Relaxed structures from a DFT study of a neutral Ge atom on Ga's site in clean GaN(10-10)

They can include metastable forms and reference structures, such as a clean host or a free molecule. Learned potentials proposed many of the starting structures, and made any amorphous part.

A slab (Ga79GeH16N80, net moment 1 μB), relaxed in r2SCAN+rVV10 with the first 48 atoms held:
176
Lattice="12.7076 0 0 0 10.3482 0 0 0 27.5" pbc="T T F"
H 0 4.658 6
H 3.177 4.658 6
H 6.354 4.658 6
H 9.531 4.658 6
H 0 9.832 6
H 3.177 9.832 6
H 6.354 9.832 6
H 9.531 9.832 6
H 0 2.281 6.529
H 3.177 2.281 6.529
H 6.354 2.281 6.529
H 9.531 2.281 6.529
H 0 7.455 6.529
H 3.177 7.455 6.529
H 6.354 7.455 6.529
H 9.531 7.455 6.529
Ga 0 0 7.483
Ga 3.177 0 7.483
Ga 6.354 0 7.483
Ga 9.531 0 7.483
N 0 1.949 7.483
N 3.177 1.949 7.483
N 6.354 1.949 7.483
N 9.531 1.949 7.483
Ga 0 5.174 7.483
Ga 3.177 5.174 7.483
Ga 6.354 5.174 7.483
Ga 9.531 5.174 7.483
N 0 7.123 7.483
N 3.177 7.123 7.483
N 6.354 7.123 7.483
N 9.531 7.123 7.483
Ga 1.589 2.587 8.4
Ga 4.765 2.587 8.4
Ga 7.942 2.587 8.4
Ga 11.119 2.587 8.4
N 1.589 4.536 8.4
N 4.765 4.536 8.4
N 7.942 4.536 8.4
N 11.119 4.536 8.4
Ga 1.589 7.761 8.4
Ga 4.765 7.761 8.4
Ga 7.942 7.761 8.4
Ga 11.119 7.761 8.4
N 1.589 9.71 8.4
N 4.765 9.71 8.4
N 7.942 9.71 8.4
N 11.119 9.71 8.4
N 1.588 1.931 10.218
N 4.765 1.931 10.218
N 7.943 1.931 10.218
N 11.119 1.931 10.219
Ga 1.588 5.148 10.229
Ga 4.765 5.148 10.229
Ga 7.943 5.148 10.229
Ga 11.119 5.148 10.229
N 1.588 7.105 10.217
N 4.765 7.105 10.217
N 7.943 7.105 10.217
N 11.119 7.105 10.218
Ga 1.588 10.322 10.23
Ga 4.765 10.322 10.23
Ga 7.942 10.322 10.23
Ga 11.119 10.322 10.23
Ga 0.001 2.571 11.148
Ga 3.176 2.572 11.145
Ga 6.354 2.572 11.145
Ga 9.53 2.571 11.148
Ga 0 7.746 11.145
Ga 3.177 7.746 11.144
Ga 6.354 7.746 11.144
Ga 9.531 7.746 11.145
N -0.001 4.518 11.156
N 3.177 4.519 11.155
N 6.354 4.519 11.155
N 9.531 4.518 11.156
N 0 9.693 11.158
N 3.177 9.693 11.157
N 6.354 9.693 11.157
N 9.531 9.693 11.158
N 0.002 1.93 12.984
N 3.176 1.93 12.978
N 6.354 1.93 12.978
N 9.529 1.93 12.984
Ga -0.001 5.152 12.988
Ga 3.176 5.153 12.986
Ga 6.355 5.153 12.986
Ga 9.532 5.152 12.988
N 0 7.104 12.979
N 3.176 7.104 12.978
N 6.354 7.104 12.978
N 9.531 7.104 12.979
Ga 0 10.327 12.991
Ga 3.177 10.328 12.99
Ga 6.354 10.328 12.99
Ga 9.53 10.327 12.991
Ga 1.592 2.572 13.898
Ga 4.765 2.573 13.889
Ga 7.939 2.572 13.898
Ga 11.119 2.573 13.893
N 1.587 4.518 13.9
N 4.765 4.52 13.898
N 7.944 4.518 13.9
N 11.119 4.519 13.905
Ga 1.588 7.749 13.89
Ga 4.765 7.749 13.888
Ga 7.942 7.749 13.89
Ga 11.119 7.747 13.891
N 1.589 9.695 13.907
N 4.765 9.694 13.904
N 7.942 9.695 13.907
N 11.119 9.693 13.905
N 1.6 1.93 15.745
N 4.765 1.925 15.726
N 7.93 1.93 15.745
N 11.119 1.927 15.737
Ga 1.584 5.144 15.745
Ga 4.765 5.149 15.743
Ga 7.947 5.144 15.745
N 1.588 7.101 15.732
N 4.765 7.104 15.73
N 7.942 7.101 15.732
N 11.119 7.099 15.734
Ga 11.119 5.142 15.755
Ga 1.591 10.322 15.757
Ga 4.765 10.319 15.754
Ga 7.94 10.322 15.757
Ga 11.119 10.318 15.755
Ga 0.005 2.586 16.609
Ga 3.202 2.593 16.626
Ga 6.329 2.593 16.627
Ga 9.526 2.586 16.609
N 3.175 4.527 16.637
N 6.356 4.527 16.637
Ga 0 7.761 16.608
Ga 3.177 7.762 16.607
Ga 6.354 7.762 16.607
Ga 9.531 7.761 16.608
N 0 4.523 16.657
N 9.53 4.523 16.657
N 0.001 9.697 16.657
N 3.178 9.699 16.661
N 6.353 9.699 16.661
N 9.53 9.697 16.657
N 0.005 1.901 18.505
N 3.222 1.926 18.513
N 6.309 1.926 18.513
N 9.526 1.901 18.505
Ga 3.164 5.111 18.549
Ga 6.366 5.111 18.549
N 0.002 7.076 18.504
N 3.179 7.059 18.502
N 6.352 7.059 18.502
N 9.529 7.076 18.504
Ga 0.001 5.13 18.587
Ga 9.53 5.13 18.587
Ga 0.001 10.303 18.585
Ga 3.183 10.314 18.591
Ga 6.347 10.314 18.591
Ga 9.53 10.303 18.585
Ga 1.598 2.712 19.137
Ga 7.932 2.712 19.138
Ga 11.119 2.718 19.138
Ga 1.594 7.893 19.136
Ga 4.765 7.885 19.128
Ga 7.936 7.893 19.136
Ga 11.119 7.894 19.139
N 4.765 4.417 19.244
N 1.592 4.505 19.381
N 7.939 4.505 19.381
N 11.119 4.51 19.385
N 1.593 9.687 19.379
N 4.765 9.673 19.378
N 7.938 9.687 19.379
N 11.119 9.686 19.385
Ge 4.765 2.624 19.479

A slab (Ga79GeH16N80, net moment 1 μB), relaxed in r2SCAN+rVV10 with the first 48 atoms held:
176
Lattice="12.7076 0 0 0 10.3482 0 0 0 27.5" pbc="T T F"
H 0 4.658 6
H 3.177 4.658 6
H 6.354 4.658 6
H 9.531 4.658 6
H 0 9.832 6
H 3.177 9.832 6
H 6.354 9.832 6
H 9.531 9.832 6
H 0 2.281 6.529
H 3.177 2.281 6.529
H 6.354 2.281 6.529
H 9.531 2.281 6.529
H 0 7.455 6.529
H 3.177 7.455 6.529
H 6.354 7.455 6.529
H 9.531 7.455 6.529
Ga 0 0 7.483
Ga 3.177 0 7.483
Ga 6.354 0 7.483
Ga 9.531 0 7.483
N 0 1.949 7.483
N 3.177 1.949 7.483
N 6.354 1.949 7.483
N 9.531 1.949 7.483
Ga 0 5.174 7.483
Ga 3.177 5.174 7.483
Ga 6.354 5.174 7.483
Ga 9.531 5.174 7.483
N 0 7.123 7.483
N 3.177 7.123 7.483
N 6.354 7.123 7.483
N 9.531 7.123 7.483
Ga 1.589 2.587 8.4
Ga 4.765 2.587 8.4
Ga 7.942 2.587 8.4
Ga 11.119 2.587 8.4
N 1.589 4.536 8.4
N 4.765 4.536 8.4
N 7.942 4.536 8.4
N 11.119 4.536 8.4
Ga 1.589 7.761 8.4
Ga 4.765 7.761 8.4
Ga 7.942 7.761 8.4
Ga 11.119 7.761 8.4
N 1.589 9.71 8.4
N 4.765 9.71 8.4
N 7.942 9.71 8.4
N 11.119 9.71 8.4
N 1.588 1.931 10.217
N 4.766 1.931 10.217
N 7.942 1.93 10.217
N 11.119 1.93 10.217
Ga 1.588 5.148 10.23
Ga 4.766 5.148 10.23
Ga 7.943 5.148 10.23
Ga 11.119 5.148 10.23
N 1.588 7.105 10.217
N 4.766 7.105 10.218
N 7.942 7.105 10.219
N 11.119 7.105 10.218
Ga 1.588 10.322 10.229
Ga 4.766 10.322 10.229
Ga 7.943 10.321 10.23
Ga 11.119 10.321 10.23
Ga -0.001 2.572 11.144
Ga 3.177 2.573 11.142
Ga 6.355 2.572 11.144
Ga 9.531 2.572 11.145
Ga -0.001 7.744 11.147
Ga 3.177 7.745 11.145
Ga 6.354 7.745 11.147
Ga 9.531 7.744 11.149
N 0 4.518 11.157
N 3.177 4.519 11.156
N 6.354 4.519 11.158
N 9.531 4.519 11.158
N 0.001 9.692 11.157
N 3.177 9.692 11.155
N 6.353 9.692 11.158
N 9.53 9.692 11.156
N -0.001 1.928 12.978
N 3.177 1.931 12.977
N 6.355 1.929 12.978
N 9.531 1.929 12.977
Ga 3.176 5.153 12.989
Ga 6.355 5.154 12.991
Ga 9.533 5.153 12.992
Ga 12.706 5.153 12.991
N 0 7.104 12.979
N 3.176 7.104 12.978
N 6.353 7.105 12.983
N 9.532 7.104 12.983
Ga 3.176 10.328 12.984
Ga 6.355 10.325 12.989
Ga 9.532 10.325 12.988
Ga 12.706 10.325 12.99
Ga 1.586 2.576 13.884
Ga 4.767 2.577 13.883
Ga 7.944 2.573 13.889
Ga 11.118 2.573 13.891
N 1.588 4.519 13.904
N 4.765 4.522 13.905
N 7.942 4.519 13.906
N 11.119 4.519 13.907
Ga 1.588 7.742 13.895
Ga 4.76 7.743 13.896
Ga 7.944 7.745 13.895
Ga 11.123 7.744 13.903
N 1.594 9.691 13.904
N 4.761 9.692 13.904
N 7.942 9.692 13.904
N 11.118 9.692 13.903
N 1.586 1.924 15.727
N 4.769 1.925 15.726
N 7.943 1.925 15.731
N 11.117 1.922 15.729
N 1.59 7.101 15.729
N 4.752 7.11 15.741
N 7.944 7.101 15.74
N 11.129 7.103 15.742
Ga 1.568 10.32 15.741
Ga 4.779 10.321 15.739
Ga 1.585 5.144 15.758
Ga 7.947 5.144 15.757
Ga 11.123 5.149 15.761
Ga 4.761 5.151 15.756
Ga 7.951 10.316 15.751
Ga 11.117 10.311 15.754
Ga 3.176 2.592 16.58
Ga 6.358 2.596 16.6
Ga 9.533 2.586 16.609
Ga 12.702 2.593 16.605
Ga 6.35 7.752 16.61
Ga 9.541 7.756 16.618
N 0 9.689 16.642
N 6.355 9.692 16.646
N 0.001 4.524 16.66
N 3.177 4.516 16.658
N 6.353 4.53 16.657
N 9.532 4.522 16.66
Ga 0.023 7.747 16.661
Ga 3.148 7.733 16.655
N 3.178 9.713 16.673
N 9.529 9.695 16.662
N 3.185 1.832 18.484
N 6.357 1.9 18.492
N 9.531 1.899 18.503
N 12.696 1.883 18.484
N 0.028 7.092 18.516
N 3.155 7.08 18.504
N 6.349 7.085 18.52
N 9.532 7.08 18.515
Ge 3.151 10.274 18.525
Ga 6.358 10.311 18.548
Ga 3.167 5.144 18.596
Ga 6.35 5.13 18.59
Ga 9.536 5.134 18.593
Ga 0.01 5.153 18.605
Ga 0.01 10.282 18.554
Ga 9.538 10.301 18.595
Ga 1.576 2.678 19.121
Ga 4.768 2.705 19.126
Ga 7.947 2.721 19.136
Ga 11.124 2.719 19.136
Ga 4.735 7.864 19.12
Ga 7.948 7.895 19.145
Ga 11.146 7.877 19.148
N 1.642 9.7 19.295
N 4.71 9.694 19.288
N 1.596 4.459 19.359
N 4.757 4.489 19.372
N 7.94 4.512 19.384
N 11.124 4.508 19.385
N 7.924 9.691 19.383
N 11.134 9.678 19.379
Ga 1.596 7.797 19.565

A slab (Ga79GeH16N80, net moment 1 μB), relaxed in r2SCAN+rVV10 with the first 48 atoms held:
176
Lattice="12.7076 0 0 0 10.3482 0 0 0 27.5" pbc="T T F"
H 0 4.658 6
H 3.177 4.658 6
H 6.354 4.658 6
H 9.531 4.658 6
H 0 9.832 6
H 3.177 9.832 6
H 6.354 9.832 6
H 9.531 9.832 6
H 0 2.281 6.529
H 3.177 2.281 6.529
H 6.354 2.281 6.529
H 9.531 2.281 6.529
H 0 7.455 6.529
H 3.177 7.455 6.529
H 6.354 7.455 6.529
H 9.531 7.455 6.529
Ga 0 0 7.483
Ga 3.177 0 7.483
Ga 6.354 0 7.483
Ga 9.531 0 7.483
N 0 1.949 7.483
N 3.177 1.949 7.483
N 6.354 1.949 7.483
N 9.531 1.949 7.483
Ga 0 5.174 7.483
Ga 3.177 5.174 7.483
Ga 6.354 5.174 7.483
Ga 9.531 5.174 7.483
N 0 7.123 7.483
N 3.177 7.123 7.483
N 6.354 7.123 7.483
N 9.531 7.123 7.483
Ga 1.589 2.587 8.4
Ga 4.765 2.587 8.4
Ga 7.942 2.587 8.4
Ga 11.119 2.587 8.4
N 1.589 4.536 8.4
N 4.765 4.536 8.4
N 7.942 4.536 8.4
N 11.119 4.536 8.4
Ga 1.589 7.761 8.4
Ga 4.765 7.761 8.4
Ga 7.942 7.761 8.4
Ga 11.119 7.761 8.4
N 1.589 9.71 8.4
N 4.765 9.71 8.4
N 7.942 9.71 8.4
N 11.119 9.71 8.4
N 1.588 1.931 10.217
N 4.766 1.931 10.217
N 7.943 1.93 10.217
N 11.119 1.93 10.217
Ga 1.588 5.148 10.23
Ga 4.766 5.148 10.23
Ga 7.942 5.148 10.23
Ga 11.119 5.148 10.23
N 1.588 7.105 10.218
N 4.766 7.105 10.217
N 7.943 7.105 10.218
N 11.119 7.105 10.218
Ga 1.588 10.322 10.229
Ga 4.766 10.322 10.229
Ga 7.942 10.321 10.23
Ga 11.119 10.321 10.23
Ga -0.001 2.572 11.144
Ga 3.177 2.573 11.142
Ga 6.355 2.571 11.144
Ga 9.531 2.572 11.145
Ga 0 7.745 11.147
Ga 3.177 7.745 11.145
Ga 6.354 7.744 11.147
Ga 9.53 7.744 11.149
N 0 4.519 11.158
N 3.177 4.519 11.156
N 6.354 4.518 11.157
N 9.531 4.519 11.158
N 0.001 9.692 11.158
N 3.177 9.692 11.155
N 6.353 9.692 11.157
N 9.531 9.692 11.156
N -0.001 1.929 12.978
N 3.177 1.931 12.977
N 6.355 1.928 12.978
N 9.531 1.928 12.977
Ga -0.001 5.154 12.991
Ga 3.178 5.153 12.989
Ga 6.356 5.153 12.991
Ga 9.529 5.153 12.992
N 0.001 7.105 12.983
N 3.178 7.104 12.978
N 6.354 7.104 12.979
N 9.529 7.104 12.983
Ga -0.001 10.325 12.989
Ga 3.178 10.328 12.984
Ga 6.356 10.324 12.99
Ga 9.53 10.325 12.988
Ga 1.587 2.577 13.882
Ga 4.768 2.576 13.884
Ga 7.944 2.573 13.891
Ga 11.117 2.573 13.889
N 1.588 4.521 13.905
N 4.765 4.519 13.904
N 7.942 4.518 13.907
N 11.119 4.519 13.906
Ga 1.593 7.743 13.896
Ga 4.766 7.742 13.895
Ga 7.938 7.744 13.903
Ga 11.117 7.745 13.895
N 1.593 9.692 13.905
N 4.76 9.691 13.904
N 7.943 9.691 13.903
N 11.119 9.692 13.904
N 1.585 1.925 15.727
N 4.768 1.924 15.727
N 7.944 1.922 15.729
N 11.118 1.925 15.731
N 1.601 7.11 15.74
N 4.764 7.101 15.729
N 7.933 7.103 15.742
N 11.118 7.101 15.74
Ga 1.575 10.321 15.739
Ga 4.786 10.32 15.741
Ga 4.769 5.144 15.758
Ga 7.939 5.149 15.761
Ga 11.115 5.144 15.757
Ga 1.592 5.151 15.756
Ga 7.945 10.311 15.754
Ga 11.111 10.316 15.751
Ga 3.177 2.592 16.58
Ga 6.36 2.592 16.605
Ga 9.528 2.586 16.609
Ga 12.704 2.595 16.6
Ga 0.004 7.752 16.609
Ga 9.521 7.756 16.618
N -0.001 9.692 16.646
N 6.354 9.689 16.642
N 0.001 4.53 16.657
N 3.177 4.516 16.657
N 6.353 4.524 16.66
N 9.53 4.522 16.661
Ga 3.206 7.733 16.655
Ga 6.331 7.747 16.661
N 3.176 9.713 16.674
N 9.532 9.695 16.663
N 3.169 1.832 18.485
N 6.365 1.883 18.485
N 9.531 1.899 18.504
N 12.704 1.9 18.492
N 0.004 7.084 18.52
N 3.197 7.08 18.504
N 6.325 7.092 18.516
N 9.53 7.08 18.515
Ge 3.203 10.274 18.525
Ga 12.703 10.311 18.549
Ga 0.004 5.129 18.59
Ga 3.186 5.144 18.596
Ga 9.526 5.134 18.594
Ga 6.344 5.153 18.604
Ga 6.344 10.282 18.554
Ga 9.524 10.301 18.596
Ga 1.586 2.704 19.126
Ga 4.778 2.678 19.121
Ga 7.938 2.719 19.136
Ga 11.114 2.721 19.137
Ga 1.617 7.864 19.121
Ga 7.915 7.877 19.148
Ga 11.114 7.895 19.145
N 1.644 9.695 19.289
N 4.713 9.7 19.296
N 1.597 4.489 19.372
N 4.758 4.46 19.36
N 7.937 4.508 19.385
N 11.122 4.512 19.384
N 7.927 9.678 19.379
N 11.137 9.691 19.383
Ga 4.757 7.796 19.567

A slab (Ga79GeH16N80, net moment 1 μB), relaxed in r2SCAN+rVV10 with the first 48 atoms held:
176
Lattice="12.7076 0 0 0 10.3482 0 0 0 27.5" pbc="T T F"
H 0 4.658 6
H 3.177 4.658 6
H 6.354 4.658 6
H 9.531 4.658 6
H 0 9.832 6
H 3.177 9.832 6
H 6.354 9.832 6
H 9.531 9.832 6
H 0 2.281 6.529
H 3.177 2.281 6.529
H 6.354 2.281 6.529
H 9.531 2.281 6.529
H 0 7.455 6.529
H 3.177 7.455 6.529
H 6.354 7.455 6.529
H 9.531 7.455 6.529
Ga 0 0 7.483
Ga 3.177 0 7.483
Ga 6.354 0 7.483
Ga 9.531 0 7.483
N 0 1.949 7.483
N 3.177 1.949 7.483
N 6.354 1.949 7.483
N 9.531 1.949 7.483
Ga 0 5.174 7.483
Ga 3.177 5.174 7.483
Ga 6.354 5.174 7.483
Ga 9.531 5.174 7.483
N 0 7.123 7.483
N 3.177 7.123 7.483
N 6.354 7.123 7.483
N 9.531 7.123 7.483
Ga 1.589 2.587 8.4
Ga 4.765 2.587 8.4
Ga 7.942 2.587 8.4
Ga 11.119 2.587 8.4
N 1.589 4.536 8.4
N 4.765 4.536 8.4
N 7.942 4.536 8.4
N 11.119 4.536 8.4
Ga 1.589 7.761 8.4
Ga 4.765 7.761 8.4
Ga 7.942 7.761 8.4
Ga 11.119 7.761 8.4
N 1.589 9.71 8.4
N 4.765 9.71 8.4
N 7.942 9.71 8.4
N 11.119 9.71 8.4
N 1.587 1.931 10.218
N 4.766 1.931 10.218
N 7.942 1.931 10.22
N 11.12 1.931 10.22
Ga 1.587 5.148 10.229
Ga 4.766 5.148 10.228
Ga 7.943 5.148 10.229
Ga 11.118 5.147 10.23
N 1.588 7.105 10.217
N 4.766 7.105 10.217
N 7.942 7.105 10.217
N 11.119 7.105 10.217
Ga 1.587 10.322 10.229
Ga 4.766 10.322 10.229
Ga 7.943 10.322 10.23
Ga 11.119 10.322 10.23
Ga 0 2.571 11.149
Ga 3.176 2.572 11.14
Ga 6.355 2.571 11.147
Ga 9.532 2.571 11.15
Ga -0.001 7.746 11.146
Ga 3.176 7.746 11.143
Ga 6.354 7.746 11.144
Ga 9.531 7.746 11.146
N 0 4.517 11.156
N 3.177 4.519 11.154
N 6.354 4.518 11.155
N 9.53 4.518 11.156
N 0 9.693 11.157
N 3.177 9.693 11.156
N 6.354 9.694 11.157
N 9.531 9.693 11.157
N 0.005 1.928 12.989
N 3.176 1.928 12.976
N 6.35 1.929 12.987
N 9.533 1.93 12.984
Ga 3.176 5.157 12.984
Ga 6.358 5.154 12.985
Ga 9.531 5.152 12.989
Ga 12.703 5.153 12.988
N 0 7.104 12.979
N 3.176 7.107 12.977
N 6.353 7.105 12.978
N 9.53 7.103 12.978
Ga 3.176 10.323 12.988
Ga 6.357 10.324 12.99
Ga 9.532 10.326 12.992
Ga 12.705 10.323 12.992
Ga 1.592 2.579 13.882
Ga 4.759 2.58 13.876
Ga 7.945 2.573 13.896
Ga 11.123 2.573 13.906
N 1.589 4.518 13.897
N 4.766 4.519 13.894
N 7.941 4.518 13.902
N 11.118 4.518 13.9
Ga 1.587 7.744 13.893
Ga 4.765 7.744 13.89
Ga 7.944 7.746 13.892
Ga 11.118 7.746 13.894
N 1.589 9.695 13.906
N 4.765 9.695 13.904
N 7.943 9.692 13.903
N 11.119 9.692 13.905
N 4.713 1.946 15.749
N 7.933 1.924 15.736
N 11.14 1.927 15.741
Ga 1.57 5.134 15.748
Ga 4.777 5.134 15.742
N 1.592 7.085 15.731
N 4.762 7.084 15.729
N 7.94 7.098 15.732
N 11.118 7.096 15.73
N 1.637 1.94 15.753
Ga 7.946 5.141 15.755
Ga 11.118 5.137 15.756
Ga 1.589 10.296 15.761
Ga 4.758 10.302 15.755
Ga 7.945 10.314 15.756
Ga 11.123 10.319 15.76
Ge 3.161 2.578 16.638
Ga 6.356 2.587 16.628
Ga 9.54 2.579 16.619
N 3.178 4.451 16.626
N 12.705 4.516 16.645
Ga 3.176 7.748 16.611
Ga 6.352 7.755 16.611
Ga 9.532 7.758 16.611
Ga 12.705 7.755 16.615
N 3.178 9.683 16.646
N 6.349 9.699 16.649
Ga 0.015 2.585 16.682
N 6.352 4.519 16.653
N 9.528 4.516 16.652
N 0.003 9.696 16.654
N 9.531 9.696 16.655
N 3.177 1.927 18.398
N 0.018 1.91 18.517
N 6.356 1.902 18.506
N 9.53 1.902 18.507
N 3.186 7.054 18.484
N 6.349 7.079 18.5
N 9.529 7.074 18.498
N 12.7 7.063 18.49
Ga 0.012 5.106 18.589
Ga 3.155 5.106 18.629
Ga 6.351 5.133 18.591
Ga 9.535 5.128 18.588
Ga 0.003 10.327 18.608
Ga 3.167 10.318 18.575
Ga 6.354 10.306 18.589
Ga 9.534 10.306 18.593
Ga 4.756 2.706 19.146
Ga 7.948 2.722 19.146
Ga 11.137 2.708 19.15
Ga 1.587 7.868 19.123
Ga 4.756 7.899 19.132
Ga 7.944 7.892 19.138
Ga 11.124 7.889 19.137
N 1.582 4.496 19.355
N 4.766 4.499 19.373
N 7.94 4.515 19.38
N 11.116 4.505 19.375
N 1.595 9.659 19.353
N 4.757 9.694 19.369
N 7.94 9.683 19.38
N 11.12 9.679 19.383
Ga 1.588 2.635 19.554

A slab (Ga79GeH16N80, net moment 1 μB), relaxed in r2SCAN+rVV10 with the first 48 atoms held:
176
Lattice="12.7076 0 0 0 10.3482 0 0 0 27.5" pbc="T T F"
H 0 4.658 6
H 3.177 4.658 6
H 6.354 4.658 6
H 9.531 4.658 6
H 0 9.832 6
H 3.177 9.832 6
H 6.354 9.832 6
H 9.531 9.832 6
H 0 2.281 6.529
H 3.177 2.281 6.529
H 6.354 2.281 6.529
H 9.531 2.281 6.529
H 0 7.455 6.529
H 3.177 7.455 6.529
H 6.354 7.455 6.529
H 9.531 7.455 6.529
Ga 0 0 7.483
Ga 3.177 0 7.483
Ga 6.354 0 7.483
Ga 9.531 0 7.483
N 0 1.949 7.483
N 3.177 1.949 7.483
N 6.354 1.949 7.483
N 9.531 1.949 7.483
Ga 0 5.174 7.483
Ga 3.177 5.174 7.483
Ga 6.354 5.174 7.483
Ga 9.531 5.174 7.483
N 0 7.123 7.483
N 3.177 7.123 7.483
N 6.354 7.123 7.483
N 9.531 7.123 7.483
Ga 1.589 2.587 8.4
Ga 4.765 2.587 8.4
Ga 7.942 2.587 8.4
Ga 11.119 2.587 8.4
N 1.589 4.536 8.4
N 4.765 4.536 8.4
N 7.942 4.536 8.4
N 11.119 4.536 8.4
Ga 1.589 7.761 8.4
Ga 4.765 7.761 8.4
Ga 7.942 7.761 8.4
Ga 11.119 7.761 8.4
N 1.589 9.71 8.4
N 4.765 9.71 8.4
N 7.942 9.71 8.4
N 11.119 9.71 8.4
N 1.589 1.93 10.217
N 4.765 1.932 10.218
N 7.941 1.93 10.217
N 11.119 1.93 10.216
Ga 1.587 5.148 10.23
Ga 4.765 5.148 10.229
Ga 7.943 5.148 10.23
Ga 11.119 5.148 10.23
N 1.589 7.106 10.218
N 4.765 7.105 10.216
N 7.941 7.106 10.218
N 11.119 7.105 10.217
Ga 1.589 10.321 10.23
Ga 4.765 10.324 10.228
Ga 7.942 10.321 10.23
Ga 11.119 10.322 10.229
Ga -0.001 2.572 11.145
Ga 3.176 2.574 11.142
Ga 6.355 2.574 11.142
Ga 9.532 2.572 11.145
Ga 0 7.744 11.148
Ga 3.178 7.741 11.146
Ga 6.353 7.741 11.146
Ga 9.531 7.744 11.148
N 0 4.518 11.156
N 3.177 4.52 11.157
N 6.353 4.52 11.157
N 9.53 4.518 11.156
N 0.001 9.692 11.153
N 3.184 9.691 11.164
N 6.347 9.691 11.164
N 9.53 9.692 11.153
N 0 1.928 12.976
N 3.176 1.928 12.977
N 6.355 1.928 12.977
N 9.53 1.928 12.976
Ga -0.001 5.152 12.992
Ga 3.176 5.15 12.993
Ga 6.354 5.15 12.993
Ga 9.532 5.152 12.992
N 0.002 7.103 12.98
N 3.182 7.107 12.979
N 6.349 7.107 12.979
N 9.529 7.103 12.98
Ga 3.159 10.332 12.986
Ga 6.372 10.332 12.986
Ga 9.535 10.325 12.986
Ga 12.704 10.325 12.986
Ga 1.584 2.578 13.892
Ga 4.765 2.569 13.876
Ga 7.947 2.578 13.892
Ga 11.119 2.572 13.892
N 1.589 4.521 13.903
N 4.765 4.506 13.907
N 7.942 4.521 13.903
N 11.119 4.517 13.902
Ga 1.59 7.739 13.903
Ga 4.765 7.722 13.906
Ga 7.941 7.739 13.903
Ga 11.119 7.743 13.897
N 1.587 9.688 13.896
N 7.943 9.688 13.896
N 11.119 9.69 13.898
N 4.765 9.71 13.95
N 1.588 1.918 15.724
N 4.765 1.855 15.726
N 7.943 1.918 15.724
N 11.119 1.921 15.728
N 1.603 7.105 15.738
N 4.765 7.087 15.727
N 7.927 7.105 15.738
N 11.119 7.099 15.734
Ga 1.583 10.315 15.741
Ga 7.948 10.315 15.741
Ga 1.595 5.145 15.763
Ga 4.765 5.133 15.764
Ga 7.936 5.145 15.763
Ga 11.119 5.143 15.758
Ge 4.765 10.305 15.75
Ga 11.119 10.312 15.751
Ga 3.162 2.576 16.623
Ga 6.369 2.576 16.623
Ga 9.532 2.586 16.61
Ga 12.706 2.586 16.61
Ga 0.007 7.749 16.618
Ga 9.524 7.749 16.618
N 0.008 9.69 16.643
N 3.228 9.706 16.6
N 6.303 9.706 16.6
N 9.523 9.69 16.643
N 0.002 4.521 16.652
N 3.182 4.502 16.651
N 6.349 4.502 16.651
N 9.529 4.521 16.652
Ga 3.206 7.729 16.663
Ga 6.325 7.729 16.663
N 0 1.901 18.494
N 3.17 1.887 18.488
N 6.361 1.887 18.488
N 9.531 1.901 18.494
N 3.195 7.084 18.499
N 6.336 7.084 18.499
N 9.533 7.075 18.506
N 12.705 7.075 18.506
Ga 0.002 5.132 18.593
Ga 9.529 5.132 18.593
Ga 3.185 5.153 18.611
Ga 6.346 5.153 18.611
Ga 0.002 10.304 18.576
Ga 3.203 10.288 18.621
Ga 6.328 10.288 18.621
Ga 9.529 10.304 18.576
Ga 1.591 2.717 19.138
Ga 4.765 2.696 19.132
Ga 7.94 2.717 19.138
Ga 11.119 2.716 19.137
Ga 1.611 7.871 19.138
Ga 7.92 7.871 19.138
Ga 11.119 7.894 19.141
N 1.589 9.672 19.338
N 7.941 9.672 19.338
N 1.59 4.506 19.38
N 4.765 4.48 19.37
N 7.941 4.506 19.38
N 11.119 4.507 19.381
N 4.766 9.665 19.358
N 11.119 9.689 19.368
Ga 4.766 7.798 19.567
